Relaxed structures from a DFT study of these cases:
- tricarbonyl(trimethylenemethane)ruthenium adsorbed on a full inhibitor layer of N,N-dimethylaniline (bound by PhNMe2 → C8H10N* + ½ H2; 2.2 per nm²) on bare TiN(100)
- the reaction Ru(tmm)(CO)3 → Ru(tmm)(CO)2* + CO* (Ru(tmm)(CO)3 = tricarbonyl(trimethylenemethane)ruthenium) at a full inhibitor layer of N,N-dimethylaniline (bound by PhNMe2 → C8H10N* + ½ H2; 2.2 per nm²) on bare TiN(100)
- tricarbonyl(trimethylenemethane)ruthenium adsorbed on a full inhibitor layer of N,N-dimethylaniline (bound by PhNMe2 → C8H10N* + ½ H2; 2.2 per nm²), less one molecule per cell, on bare TiN(100)
- the reaction Ru(tmm)(CO)3 → Ru(tmm)(CO)2* + CO* (Ru(tmm)(CO)3 = tricarbonyl(trimethylenemethane)ruthenium) at a full inhibitor layer of N,N-dimethylaniline (bound by PhNMe2 → C8H10N* + ½ H2; 2.2 per nm²), less one molecule per cell, on bare TiN(100)

They can include metastable forms and reference structures, such as a clean host or a free molecule. Learned potentials proposed many of the starting structures, and made any amorphous part.

A slab (C39H46N84O3RuTi80), relaxed in r2SCAN+rVV10 with the first 80 atoms held:
253
Lattice="13.3585 0 0 0 13.3585 0 0 0 30" pbc="T T F"
N 0 0 6
N 6.679 0 6
Ti 4.676 0.668 6
Ti 11.355 0.668 6
N 2.672 1.336 6
N 9.351 1.336 6
Ti 0.668 2.004 6
Ti 7.347 2.004 6
N 5.343 2.672 6
N 12.023 2.672 6
Ti 3.34 3.34 6
Ti 10.019 3.34 6
N 1.336 4.008 6
N 8.015 4.008 6
Ti 6.011 4.676 6
Ti 12.691 4.676 6
N 4.008 5.343 6
N 10.687 5.343 6
Ti 2.004 6.011 6
Ti 8.683 6.011 6
N 0 6.679 6
N 6.679 6.679 6
Ti 4.676 7.347 6
Ti 11.355 7.347 6
N 2.672 8.015 6
N 9.351 8.015 6
Ti 0.668 8.683 6
Ti 7.347 8.683 6
N 5.343 9.351 6
N 12.023 9.351 6
Ti 3.34 10.019 6
Ti 10.019 10.019 6
N 1.336 10.687 6
N 8.015 10.687 6
Ti 6.011 11.355 6
Ti 12.691 11.355 6
N 4.008 12.023 6
N 10.687 12.023 6
Ti 2.004 12.691 6
Ti 8.683 12.691 6
Ti 0 0 8.112
Ti 6.679 0 8.112
N 4.676 0.668 8.112
N 11.355 0.668 8.112
Ti 2.672 1.336 8.112
Ti 9.351 1.336 8.112
N 0.668 2.004 8.112
N 7.347 2.004 8.112
Ti 5.343 2.672 8.112
Ti 12.023 2.672 8.112
N 3.34 3.34 8.112
N 10.019 3.34 8.112
Ti 1.336 4.008 8.112
Ti 8.015 4.008 8.112
N 6.011 4.676 8.112
N 12.691 4.676 8.112
Ti 4.008 5.343 8.112
Ti 10.687 5.343 8.112
N 2.004 6.011 8.112
N 8.683 6.011 8.112
Ti 0 6.679 8.112
Ti 6.679 6.679 8.112
N 4.676 7.347 8.112
N 11.355 7.347 8.112
Ti 2.672 8.015 8.112
Ti 9.351 8.015 8.112
N 0.668 8.683 8.112
N 7.347 8.683 8.112
Ti 5.343 9.351 8.112
Ti 12.023 9.351 8.112
N 3.34 10.019 8.112
N 10.019 10.019 8.112
Ti 1.336 10.687 8.112
Ti 8.015 10.687 8.112
N 6.011 11.355 8.112
N 12.691 11.355 8.112
Ti 4.008 12.023 8.112
Ti 10.687 12.023 8.112
N 2.004 12.691 8.112
N 8.683 12.691 8.112
N 0 0.006 10.247
N 6.681 0.006 10.249
Ti 4.702 0.658 10.229
Ti 11.379 0.658 10.228
N 2.681 1.338 10.24
N 9.359 1.337 10.241
Ti 0.67 1.995 10.236
Ti 7.349 1.996 10.24
N 5.344 2.671 10.243
N 12.022 2.671 10.241
Ti 3.338 3.376 10.229
Ti 10.015 3.376 10.228
Ti 6.007 4.674 10.24
Ti 12.685 4.676 10.236
N 4.011 5.342 10.248
N 10.69 5.342 10.242
Ti 2.019 5.989 10.229
Ti 8.698 5.988 10.228
N 0.002 6.682 10.241
N 6.681 6.681 10.242
Ti 4.656 7.315 10.216
Ti 11.336 7.316 10.214
N 2.669 8.015 10.239
N 9.348 8.014 10.239
Ti 0.674 8.7 10.231
Ti 7.353 8.699 10.229
N 5.338 9.351 10.243
N 12.018 9.351 10.243
Ti 3.326 10.03 10.234
Ti 10.005 10.031 10.233
N 1.338 10.687 10.248
N 8.017 10.686 10.249
Ti 6.042 11.375 10.225
Ti 12.72 11.375 10.226
N 4.006 12.026 10.24
N 10.685 12.026 10.24
Ti 1.967 12.685 10.231
Ti 8.645 12.684 10.232
N 1.33 4.002 10.25
N 8.009 4.002 10.256
Ti 2.668 1.342 12.223
Ti 9.345 1.341 12.225
Ti 5.359 2.67 12.233
Ti 12.036 2.671 12.229
Ti 6.666 6.679 12.225
Ti 13.346 6.68 12.225
Ti 2.67 8.013 12.234
Ti 9.349 8.011 12.232
Ti 5.341 9.349 12.22
Ti 12.021 9.348 12.221
Ti 4.016 12.026 12.231
Ti 10.694 12.025 12.232
N 3.354 3.331 12.329
N 10.033 3.329 12.332
Ti 1.356 4.018 12.339
N 1.979 6.024 12.317
N 8.662 6.025 12.324
N 4.677 7.356 12.338
N 11.356 7.358 12.333
Ti 1.33 10.705 12.347
N 5.999 11.332 12.321
N 12.678 11.333 12.323
N 2.018 12.703 12.332
N 8.698 12.699 12.336
N 4.669 0.673 12.353
N 11.347 0.674 12.351
N 0.673 2.002 12.379
N 7.352 2.002 12.387
Ti 8.042 4.027 12.353
N 6.012 4.681 12.383
N 12.693 4.68 12.377
Ti 3.994 5.328 12.444
Ti 10.682 5.325 12.441
N 0.658 8.677 12.38
N 7.337 8.675 12.374
N 3.347 10.016 12.38
N 10.026 10.014 12.378
Ti 8.009 10.696 12.351
Ti 0.014 13.346 12.45
Ti 6.698 13.337 12.46
C 10.32 5.543 14.61
C 3.502 5.597 14.622
C 6.516 12.908 14.629
C 13.159 12.929 14.628
H 2.017 1.88 14.701
N 1.628 3.956 14.705
N 8.346 4.029 14.739
N 8.027 10.924 14.724
N 1.364 10.991 14.724
H 3.476 11.204 14.728
H 8.51 1.919 14.752
H 10.073 2.818 14.757
H 13.275 2.787 14.814
H 3.479 2.938 14.755
H 6.483 3.096 14.841
H 12.038 6.825 14.836
H 8.943 9.04 14.799
H 2.32 9.135 14.782
H 10.143 11.087 14.757
H 9.251 12.646 14.772
H 2.55 12.743 14.771
H 11.802 1.22 14.872
H 5.253 1.271 14.896
H 5.067 7.043 14.869
H 12.966 4.526 15.038
C 2.463 2.796 15.109
C 9.056 2.787 15.14
H 6.424 4.843 15.138
H 7.193 9.01 15.106
H 0.576 9.062 15.117
C 9.269 11.624 15.141
C 2.594 11.718 15.129
C 2.282 5.159 15.232
C 5.613 0.349 15.348
C 12.203 0.321 15.333
C 0.287 3.707 15.266
C 6.993 3.933 15.319
C 9.138 5.157 15.276
C 11.106 6.487 15.291
C 4.141 6.643 15.28
C 1.488 9.635 15.282
C 8.116 9.561 15.286
C 6.916 11.725 15.287
C 0.234 11.759 15.287
H 2.471 2.707 16.199
H 9.086 2.711 16.234
H 9.336 11.646 16.234
H 2.68 11.73 16.22
C 1.721 5.812 16.31
H 0.326 3.542 16.35
H 7.023 3.717 16.391
C 3.62 7.311 16.413
H 8.336 9.568 16.358
H 1.725 9.657 16.351
C 8.735 5.76 16.468
C 10.747 7.066 16.506
C 6.37 11.343 16.514
C 13.043 11.348 16.503
C 5.103 0.02 16.602
C 11.685 13.321 16.574
H 0.767 5.511 16.72
H 4.057 8.252 16.726
C 2.379 6.905 16.92
H 7.805 5.493 16.95
H 11.394 7.801 16.977
H 6.656 10.416 16.994
H 13.357 10.43 16.981
H 10.949 0.592 17.065
H 4.42 0.694 17.107
C 9.534 6.724 17.08
C 12.087 12.127 17.15
C 5.46 12.168 17.171
O 4.676 3.442 17.488
H 1.829 7.538 17.604
O 1.645 0.694 17.665
C 4.391 4.49 17.875
H 9.199 7.184 18.001
H 11.678 11.799 18.098
H 5.055 11.861 18.129
O 6.606 7.535 18.42
C 5.59 6.99 18.452
C 1.141 0.272 18.582
Ru 3.924 6.141 18.647
H 1.113 5.925 19.325
C 2.019 5.46 19.695
H 2.192 8.156 19.787
H 1.972 4.391 19.86
C 3.067 7.613 20.127
C 2.931 6.232 20.466
C 4.184 5.57 20.721
H 3.809 8.203 20.651
H 4.178 4.499 20.888
H 4.965 6.118 21.233

A slab (C32H40N84Ti80), relaxed in r2SCAN+rVV10 with the first 80 atoms held:
236
Lattice="13.3585 0 0 0 13.3585 0 0 0 25" pbc="T T F"
N 0 0 6
N 6.679 0 6
Ti 4.676 0.668 6
Ti 11.355 0.668 6
N 2.672 1.336 6
N 9.351 1.336 6
Ti 0.668 2.004 6
Ti 7.347 2.004 6
N 5.343 2.672 6
N 12.023 2.672 6
Ti 3.34 3.34 6
Ti 10.019 3.34 6
N 1.336 4.008 6
N 8.015 4.008 6
Ti 6.011 4.676 6
Ti 12.691 4.676 6
N 4.008 5.343 6
N 10.687 5.343 6
Ti 2.004 6.011 6
Ti 8.683 6.011 6
N 0 6.679 6
N 6.679 6.679 6
Ti 4.676 7.347 6
Ti 11.355 7.347 6
N 2.672 8.015 6
N 9.351 8.015 6
Ti 0.668 8.683 6
Ti 7.347 8.683 6
N 5.343 9.351 6
N 12.023 9.351 6
Ti 3.34 10.019 6
Ti 10.019 10.019 6
N 1.336 10.687 6
N 8.015 10.687 6
Ti 6.011 11.355 6
Ti 12.691 11.355 6
N 4.008 12.023 6
N 10.687 12.023 6
Ti 2.004 12.691 6
Ti 8.683 12.691 6
Ti 0 0 8.112
Ti 6.679 0 8.112
N 4.676 0.668 8.112
N 11.355 0.668 8.112
Ti 2.672 1.336 8.112
Ti 9.351 1.336 8.112
N 0.668 2.004 8.112
N 7.347 2.004 8.112
Ti 5.343 2.672 8.112
Ti 12.023 2.672 8.112
N 3.34 3.34 8.112
N 10.019 3.34 8.112
Ti 1.336 4.008 8.112
Ti 8.015 4.008 8.112
N 6.011 4.676 8.112
N 12.691 4.676 8.112
Ti 4.008 5.343 8.112
Ti 10.687 5.343 8.112
N 2.004 6.011 8.112
N 8.683 6.011 8.112
Ti 0 6.679 8.112
Ti 6.679 6.679 8.112
N 4.676 7.347 8.112
N 11.355 7.347 8.112
Ti 2.672 8.015 8.112
Ti 9.351 8.015 8.112
N 0.668 8.683 8.112
N 7.347 8.683 8.112
Ti 5.343 9.351 8.112
Ti 12.023 9.351 8.112
N 3.34 10.019 8.112
N 10.019 10.019 8.112
Ti 1.336 10.687 8.112
Ti 8.015 10.687 8.112
N 6.011 11.355 8.112
N 12.691 11.355 8.112
Ti 4.008 12.023 8.112
Ti 10.687 12.023 8.112
N 2.004 12.691 8.112
N 8.683 12.691 8.112
N 0.001 0.006 10.247
N 6.68 0.006 10.247
Ti 4.701 0.658 10.228
Ti 11.381 0.658 10.228
N 2.681 1.338 10.241
N 9.36 1.338 10.241
Ti 0.67 1.996 10.238
Ti 7.349 1.996 10.238
N 5.344 2.671 10.242
N 12.023 2.671 10.242
Ti 3.337 3.377 10.23
Ti 10.017 3.377 10.229
Ti 6.006 4.675 10.238
Ti 12.685 4.675 10.238
N 4.01 5.342 10.246
N 10.69 5.342 10.245
Ti 2.02 5.988 10.229
Ti 8.698 5.988 10.228
N 0.002 6.681 10.242
N 6.681 6.681 10.242
Ti 4.656 7.314 10.216
Ti 11.335 7.315 10.215
N 2.668 8.015 10.238
N 9.348 8.015 10.239
Ti 0.673 8.7 10.23
Ti 7.352 8.7 10.23
N 5.339 9.35 10.243
N 12.018 9.351 10.243
Ti 3.327 10.03 10.233
Ti 10.006 10.031 10.234
N 1.339 10.686 10.249
N 8.018 10.686 10.25
Ti 6.042 11.375 10.226
Ti 12.721 11.376 10.226
N 4.007 12.026 10.24
N 10.686 12.026 10.24
Ti 1.967 12.685 10.231
Ti 8.646 12.685 10.232
N 1.33 4.002 10.254
N 8.009 4.002 10.254
Ti 2.667 1.341 12.223
Ti 9.345 1.341 12.223
Ti 5.359 2.669 12.231
Ti 12.037 2.671 12.23
Ti 6.665 6.681 12.224
Ti 13.345 6.68 12.224
Ti 2.669 8.012 12.232
Ti 9.349 8.011 12.233
Ti 5.342 9.349 12.221
Ti 12.021 9.348 12.221
Ti 4.017 12.026 12.231
Ti 10.696 12.026 12.231
N 3.354 3.329 12.333
N 10.033 3.33 12.334
Ti 1.36 4.022 12.346
Ti 8.041 4.024 12.347
N 1.98 6.024 12.32
N 8.659 6.024 12.32
N 4.676 7.357 12.338
N 11.356 7.357 12.335
Ti 1.332 10.701 12.349
Ti 8.011 10.7 12.35
N 6 11.332 12.325
N 12.679 11.332 12.325
N 2.02 12.701 12.332
N 8.699 12.701 12.333
N 4.669 0.673 12.353
N 11.349 0.673 12.353
N 0.673 2.003 12.382
N 7.353 2.003 12.383
N 6.012 4.681 12.379
N 12.692 4.681 12.378
Ti 3.997 5.326 12.45
Ti 10.676 5.327 12.446
N 0.658 8.676 12.378
N 7.337 8.676 12.377
N 3.347 10.014 12.376
N 10.027 10.014 12.376
Ti 0.018 13.341 12.452
Ti 6.697 13.338 12.452
C 3.576 5.557 14.622
C 10.261 5.572 14.617
C 6.521 12.926 14.626
C 13.205 12.93 14.626
H 1.869 1.886 14.735
H 8.555 1.902 14.742
N 1.642 3.989 14.732
N 8.33 4.004 14.736
N 1.389 10.967 14.73
N 8.068 10.967 14.732
H 3.506 11.123 14.73
H 10.184 11.113 14.734
H 3.405 2.831 14.772
H 10.093 2.844 14.76
H 6.505 3.006 14.808
H 13.171 2.999 14.796
H 11.919 6.926 14.847
H 2.292 9.077 14.787
H 8.963 9.074 14.784
H 2.621 12.686 14.759
H 9.306 12.681 14.753
H 5.19 1.24 14.861
H 11.885 1.251 14.866
H 5.238 6.906 14.866
C 2.383 2.768 15.136
C 9.075 2.784 15.136
H 13.05 4.745 15.093
H 6.376 4.751 15.102
H 0.547 9.061 15.121
H 7.22 9.066 15.133
C 2.64 11.663 15.128
C 9.32 11.66 15.127
C 5.599 0.352 15.339
C 12.285 0.357 15.34
C 0.282 3.853 15.286
C 6.972 3.863 15.295
C 2.393 5.141 15.272
C 9.08 5.158 15.272
C 4.313 6.537 15.308
C 10.997 6.558 15.296
C 1.477 9.603 15.288
C 8.154 9.604 15.291
C 0.285 11.771 15.302
C 6.965 11.773 15.306
H 2.394 2.683 16.23
H 9.099 2.704 16.23
H 2.727 11.685 16.22
H 9.406 11.689 16.219
H 0.296 3.637 16.36
H 6.991 3.65 16.37
C 8.636 5.765 16.448
H 1.718 9.607 16.356
H 8.404 9.609 16.357
C 1.948 5.739 16.451
C 3.913 7.115 16.512
C 10.6 7.141 16.497
C 5.127 0.045 16.612
C 11.803 0.043 16.607
C 6.468 11.419 16.561
C 13.135 11.41 16.551
H 1.018 5.441 16.916
H 7.705 5.471 16.914
H 4.526 7.874 16.985
H 11.213 7.905 16.967
H 0.098 10.504 17.047
H 4.416 0.699 17.106
H 11.094 0.698 17.103
C 2.703 6.734 17.069
C 9.392 6.762 17.058
H 6.797 10.518 17.061
C 5.548 12.231 17.217
C 12.214 12.222 17.206
H 2.344 7.184 17.987
H 9.035 7.221 17.974
H 5.178 11.944 18.194
H 11.834 11.928 18.178

A slab (C31H36N83O3RuTi80), relaxed in r2SCAN+rVV10 with the first 80 atoms held:
234
Lattice="13.3585 0 0 0 13.3585 0 0 0 25" pbc="T T F"
N 0 0 6
N 6.679 0 6
Ti 4.676 0.668 6
Ti 11.355 0.668 6
N 2.672 1.336 6
N 9.351 1.336 6
Ti 0.668 2.004 6
Ti 7.347 2.004 6
N 5.343 2.672 6
N 12.023 2.672 6
Ti 3.34 3.34 6
Ti 10.019 3.34 6
N 1.336 4.008 6
N 8.015 4.008 6
Ti 6.011 4.676 6
Ti 12.691 4.676 6
N 4.008 5.343 6
N 10.687 5.343 6
Ti 2.004 6.011 6
Ti 8.683 6.011 6
N 0 6.679 6
N 6.679 6.679 6
Ti 4.676 7.347 6
Ti 11.355 7.347 6
N 2.672 8.015 6
N 9.351 8.015 6
Ti 0.668 8.683 6
Ti 7.347 8.683 6
N 5.343 9.351 6
N 12.023 9.351 6
Ti 3.34 10.019 6
Ti 10.019 10.019 6
N 1.336 10.687 6
N 8.015 10.687 6
Ti 6.011 11.355 6
Ti 12.691 11.355 6
N 4.008 12.023 6
N 10.687 12.023 6
Ti 2.004 12.691 6
Ti 8.683 12.691 6
Ti 0 0 8.112
Ti 6.679 0 8.112
N 4.676 0.668 8.112
N 11.355 0.668 8.112
Ti 2.672 1.336 8.112
Ti 9.351 1.336 8.112
N 0.668 2.004 8.112
N 7.347 2.004 8.112
Ti 5.343 2.672 8.112
Ti 12.023 2.672 8.112
N 3.34 3.34 8.112
N 10.019 3.34 8.112
Ti 1.336 4.008 8.112
Ti 8.015 4.008 8.112
N 6.011 4.676 8.112
N 12.691 4.676 8.112
Ti 4.008 5.343 8.112
Ti 10.687 5.343 8.112
N 2.004 6.011 8.112
N 8.683 6.011 8.112
Ti 0 6.679 8.112
Ti 6.679 6.679 8.112
N 4.676 7.347 8.112
N 11.355 7.347 8.112
Ti 2.672 8.015 8.112
Ti 9.351 8.015 8.112
N 0.668 8.683 8.112
N 7.347 8.683 8.112
Ti 5.343 9.351 8.112
Ti 12.023 9.351 8.112
N 3.34 10.019 8.112
N 10.019 10.019 8.112
Ti 1.336 10.687 8.112
Ti 8.015 10.687 8.112
N 6.011 11.355 8.112
N 12.691 11.355 8.112
Ti 4.008 12.023 8.112
Ti 10.687 12.023 8.112
N 2.004 12.691 8.112
N 8.683 12.691 8.112
N 6.679 0.001 10.239
Ti 4.697 0.66 10.226
Ti 11.372 0.66 10.236
N 2.677 1.338 10.239
N 9.359 1.332 10.246
Ti 0.664 1.992 10.242
Ti 7.352 1.975 10.231
N 5.342 2.671 10.242
N 12.024 2.669 10.243
Ti 10.022 3.342 10.239
Ti 3.332 3.375 10.227
N 8.008 4.002 10.242
Ti 5.985 4.679 10.227
Ti 12.699 4.671 10.238
N 4.006 5.342 10.246
N 10.691 5.339 10.236
Ti 2.024 5.99 10.227
Ti 8.691 6.01 10.224
N 0.005 6.682 10.241
N 6.679 6.68 10.24
Ti 4.661 7.317 10.216
Ti 11.344 7.337 10.217
N 2.671 8.014 10.239
N 9.348 8.02 10.236
Ti 0.675 8.7 10.229
Ti 7.351 8.699 10.227
N 5.339 9.352 10.238
N 12.02 9.356 10.242
Ti 3.327 10.029 10.232
Ti 10.003 10.03 10.233
N 1.34 10.687 10.248
Ti 6.042 11.377 10.227
Ti 12.723 11.374 10.229
N 4.007 12.025 10.237
N 10.687 12.024 10.244
Ti 1.969 12.685 10.227
Ti 8.652 12.693 10.241
N -0.001 0.005 10.25
N 1.332 4.001 10.253
N 8.017 10.69 10.256
Ti 2.67 1.343 12.221
Ti 5.354 2.671 12.232
Ti 12.026 2.67 12.233
Ti 8.017 4.011 12.226
Ti 6.671 6.672 12.225
Ti 13.352 6.684 12.222
Ti 2.671 8.011 12.232
Ti 9.347 8.02 12.223
Ti 5.345 9.345 12.215
Ti 12.025 9.345 12.224
Ti 4.015 12.024 12.226
Ti 10.699 12.02 12.233
Ti 9.34 1.327 12.273
N 3.351 3.331 12.335
Ti 1.354 4.025 12.344
Ti 10.687 5.358 12.265
N 1.979 6.025 12.319
N 4.68 7.355 12.336
Ti 1.34 10.698 12.342
N 5.995 11.334 12.339
N 12.683 11.333 12.332
N 2.02 12.701 12.323
N 4.663 0.673 12.355
N 11.358 0.668 12.35
N 0.671 2.004 12.387
N 7.346 2.015 12.373
N 10.021 3.341 12.385
N 6.017 4.675 12.389
N 12.692 4.682 12.375
Ti 3.994 5.328 12.446
N 8.673 6.016 12.376
N 11.354 7.358 12.372
N 0.664 8.678 12.381
N 7.34 8.676 12.367
N 3.35 10.013 12.371
N 10.025 10.017 12.374
Ti 7.999 10.718 12.354
N 8.7 12.69 12.353
Ti 6.674 13.341 12.425
Ti 0.026 13.338 12.457
C 3.561 5.591 14.612
C 13.254 12.894 14.645
C 6.611 13.148 14.603
O 9.339 1.307 14.67
H 1.845 1.899 14.746
N 1.645 4.003 14.747
O 10.583 5.503 14.687
N 1.484 10.978 14.729
H 3.585 11.234 14.668
H 2.63 12.756 14.718
H 5.498 1.629 14.752
H 3.393 2.823 14.767
H 13.149 3.05 14.797
H 5.215 6.949 14.829
H 7.669 8.853 14.827
H 2.5 9.152 14.784
N 7.856 10.954 14.804
H 11.881 1.164 14.899
H 9.785 10.098 14.852
H 6.142 9.742 14.987
H 9.747 11.874 14.961
C 2.375 2.773 15.143
H 13.083 4.795 15.13
H 0.76 9.027 15.119
C 2.707 11.738 15.09
C 12.275 0.256 15.347
C 5.959 0.815 15.313
C 0.287 3.88 15.303
C 2.406 5.148 15.29
C 4.305 6.57 15.291
C 1.654 9.625 15.287
C 7.195 9.721 15.283
C 9.257 10.95 15.279
C 0.343 11.722 15.295
C 9.252 2.166 15.43
C 9.961 4.84 15.399
C 7.157 12.132 15.396
O 6.138 4.135 15.927
C 7.246 3.973 16.142
H 2.402 2.688 16.237
H 2.827 11.767 16.18
H 0.3 3.64 16.373
H 1.892 9.645 16.356
H 7.241 9.625 16.373
H 9.319 10.902 16.371
C 2.003 5.707 16.504
C 3.939 7.117 16.518
C 13.142 11.28 16.495
Ru 9.092 3.659 16.592
C 11.718 13.203 16.556
C 5.854 0.864 16.696
C 7.081 12.171 16.794
H 10.926 0.422 17.023
H 1.101 5.375 17.003
H 4.557 7.878 16.987
H 0.117 10.365 16.965
C 2.761 6.7 17.117
C 12.139 12.012 17.123
H 5.331 1.683 17.18
H 7.527 11.387 17.395
C 6.432 13.207 17.448
H 11.296 2.389 17.908
C 10.877 3.387 17.925
H 11.589 4.202 17.857
H 11.705 11.649 18.047
H 2.432 7.125 18.059
C 9.108 4.939 18.444
H 9.792 5.776 18.39
H 9.026 1.538 18.489
C 8.683 2.564 18.511
H 6.376 13.214 18.531
C 9.64 3.622 18.604
H 8.117 5.154 18.824
H 7.681 2.724 18.89

A slab (C31H36N83O3RuTi80), relaxed in r2SCAN+rVV10 with the first 80 atoms held:
234
Lattice="13.3585 0 0 0 13.3585 0 0 0 25" pbc="T T F"
N 0 0 6
N 6.679 0 6
Ti 4.676 0.668 6
Ti 11.355 0.668 6
N 2.672 1.336 6
N 9.351 1.336 6
Ti 0.668 2.004 6
Ti 7.347 2.004 6
N 5.343 2.672 6
N 12.023 2.672 6
Ti 3.34 3.34 6
Ti 10.019 3.34 6
N 1.336 4.008 6
N 8.015 4.008 6
Ti 6.011 4.676 6
Ti 12.691 4.676 6
N 4.008 5.343 6
N 10.687 5.343 6
Ti 2.004 6.011 6
Ti 8.683 6.011 6
N 0 6.679 6
N 6.679 6.679 6
Ti 4.676 7.347 6
Ti 11.355 7.347 6
N 2.672 8.015 6
N 9.351 8.015 6
Ti 0.668 8.683 6
Ti 7.347 8.683 6
N 5.343 9.351 6
N 12.023 9.351 6
Ti 3.34 10.019 6
Ti 10.019 10.019 6
N 1.336 10.687 6
N 8.015 10.687 6
Ti 6.011 11.355 6
Ti 12.691 11.355 6
N 4.008 12.023 6
N 10.687 12.023 6
Ti 2.004 12.691 6
Ti 8.683 12.691 6
Ti 0 0 8.112
Ti 6.679 0 8.112
N 4.676 0.668 8.112
N 11.355 0.668 8.112
Ti 2.672 1.336 8.112
Ti 9.351 1.336 8.112
N 0.668 2.004 8.112
N 7.347 2.004 8.112
Ti 5.343 2.672 8.112
Ti 12.023 2.672 8.112
N 3.34 3.34 8.112
N 10.019 3.34 8.112
Ti 1.336 4.008 8.112
Ti 8.015 4.008 8.112
N 6.011 4.676 8.112
N 12.691 4.676 8.112
Ti 4.008 5.343 8.112
Ti 10.687 5.343 8.112
N 2.004 6.011 8.112
N 8.683 6.011 8.112
Ti 0 6.679 8.112
Ti 6.679 6.679 8.112
N 4.676 7.347 8.112
N 11.355 7.347 8.112
Ti 2.672 8.015 8.112
Ti 9.351 8.015 8.112
N 0.668 8.683 8.112
N 7.347 8.683 8.112
Ti 5.343 9.351 8.112
Ti 12.023 9.351 8.112
N 3.34 10.019 8.112
N 10.019 10.019 8.112
Ti 1.336 10.687 8.112
Ti 8.015 10.687 8.112
N 6.011 11.355 8.112
N 12.691 11.355 8.112
Ti 4.008 12.023 8.112
Ti 10.687 12.023 8.112
N 2.004 12.691 8.112
N 8.683 12.691 8.112
N -0.001 0.004 10.25
N 6.679 0.002 10.239
Ti 4.697 0.66 10.226
Ti 11.373 0.659 10.237
N 2.677 1.339 10.239
N 9.359 1.332 10.244
Ti 0.663 1.993 10.242
Ti 7.351 1.975 10.231
N 5.342 2.67 10.242
N 12.024 2.669 10.243
Ti 10.021 3.341 10.238
Ti 3.331 3.375 10.227
N 8.008 4.002 10.242
Ti 5.986 4.679 10.228
Ti 12.7 4.671 10.237
N 4.006 5.342 10.246
N 10.69 5.339 10.237
Ti 2.023 5.99 10.227
Ti 8.689 6.01 10.223
N 0.005 6.682 10.241
N 6.678 6.68 10.24
Ti 4.661 7.316 10.216
Ti 11.344 7.338 10.217
N 2.671 8.014 10.239
N 9.348 8.02 10.236
Ti 0.675 8.7 10.229
Ti 7.351 8.699 10.226
N 5.339 9.352 10.239
N 12.02 9.356 10.243
Ti 3.327 10.029 10.231
Ti 10.003 10.03 10.234
N 1.34 10.686 10.248
Ti 6.042 11.377 10.227
Ti 12.722 11.374 10.229
N 4.007 12.025 10.236
N 10.687 12.024 10.243
Ti 1.969 12.686 10.227
Ti 8.653 12.693 10.24
N 1.332 4.002 10.253
N 8.017 10.69 10.255
Ti 2.668 1.344 12.22
Ti 5.354 2.67 12.232
Ti 12.028 2.67 12.234
Ti 8.016 4.012 12.225
Ti 6.67 6.672 12.225
Ti 13.351 6.683 12.223
Ti 2.671 8.011 12.232
Ti 9.347 8.02 12.223
Ti 5.344 9.346 12.214
Ti 12.026 9.345 12.225
Ti 4.016 12.025 12.226
Ti 10.698 12.02 12.233
Ti 9.34 1.33 12.271
N 3.351 3.33 12.335
Ti 1.353 4.026 12.344
Ti 10.685 5.357 12.262
N 1.979 6.025 12.319
N 4.68 7.355 12.336
Ti 1.342 10.698 12.342
N 5.996 11.333 12.34
N 12.683 11.333 12.334
N 2.021 12.701 12.321
N 8.699 12.69 12.349
N 4.663 0.673 12.353
N 11.358 0.667 12.351
N 0.671 2.004 12.387
N 7.346 2.014 12.376
N 10.02 3.342 12.387
N 6.017 4.675 12.391
N 12.69 4.683 12.377
Ti 3.995 5.326 12.447
N 8.673 6.016 12.375
N 11.353 7.357 12.372
N 0.664 8.678 12.382
N 7.338 8.676 12.366
N 3.35 10.013 12.37
N 10.023 10.015 12.377
Ti 7.999 10.714 12.354
Ti 6.681 13.34 12.426
Ti 0.027 13.337 12.458
C 3.56 5.588 14.612
C 13.266 12.898 14.646
C 6.595 13.118 14.604
O 9.337 1.305 14.653
H 1.85 1.901 14.742
N 1.641 4.004 14.746
O 10.544 5.518 14.711
N 1.503 10.987 14.728
H 3.604 11.243 14.658
H 2.647 12.765 14.71
H 5.474 1.592 14.757
H 3.395 2.832 14.77
H 13.153 3.04 14.802
H 5.221 6.937 14.834
H 7.967 8.858 14.809
H 2.519 9.161 14.781
H 9.92 10.339 14.846
N 7.9 10.962 14.799
H 11.887 1.163 14.901
H 9.669 12.104 14.886
C 2.375 2.776 15.142
H 13.073 4.787 15.123
H 0.78 9.035 15.126
H 6.359 9.547 15.076
C 2.727 11.747 15.083
C 9.3 11.142 15.245
C 5.9 0.757 15.312
C 0.284 3.877 15.303
C 2.401 5.151 15.287
C 4.306 6.564 15.294
C 1.676 9.634 15.288
C 7.421 9.66 15.306
C 0.364 11.732 15.299
C 12.29 0.261 15.352
C 9.223 2.168 15.405
C 9.901 4.852 15.401
C 7.097 12.072 15.389
O 6.053 4.055 15.97
C 7.172 3.925 16.147
H 2.398 2.69 16.236
H 2.853 11.777 16.172
H 9.372 11.145 16.338
H 0.299 3.645 16.374
H 7.558 9.555 16.387
H 1.921 9.655 16.355
C 1.992 5.717 16.496
C 3.937 7.116 16.517
C 13.176 11.295 16.507
Ru 9.03 3.646 16.575
C 11.745 13.212 16.568
C 5.707 0.75 16.687
C 6.927 12.052 16.778
H 10.953 0.43 17.036
H 1.085 5.392 16.99
H 4.556 7.875 16.987
H 0.159 10.384 16.979
C 2.753 6.708 17.109
C 12.176 12.028 17.139
H 5.156 1.551 17.169
H 7.341 11.249 17.377
C 6.227 13.057 17.431
H 11.512 4.217 17.848
H 11.255 2.399 17.869
C 10.817 3.388 17.902
H 2.42 7.139 18.047
H 11.751 11.669 18.069
H 8.998 1.495 18.434
C 9.018 4.897 18.446
H 9.687 5.748 18.406
C 8.637 2.515 18.471
H 6.097 13.016 18.507
C 9.574 3.588 18.586
H 8.023 5.088 18.828
H 7.632 2.65 18.85
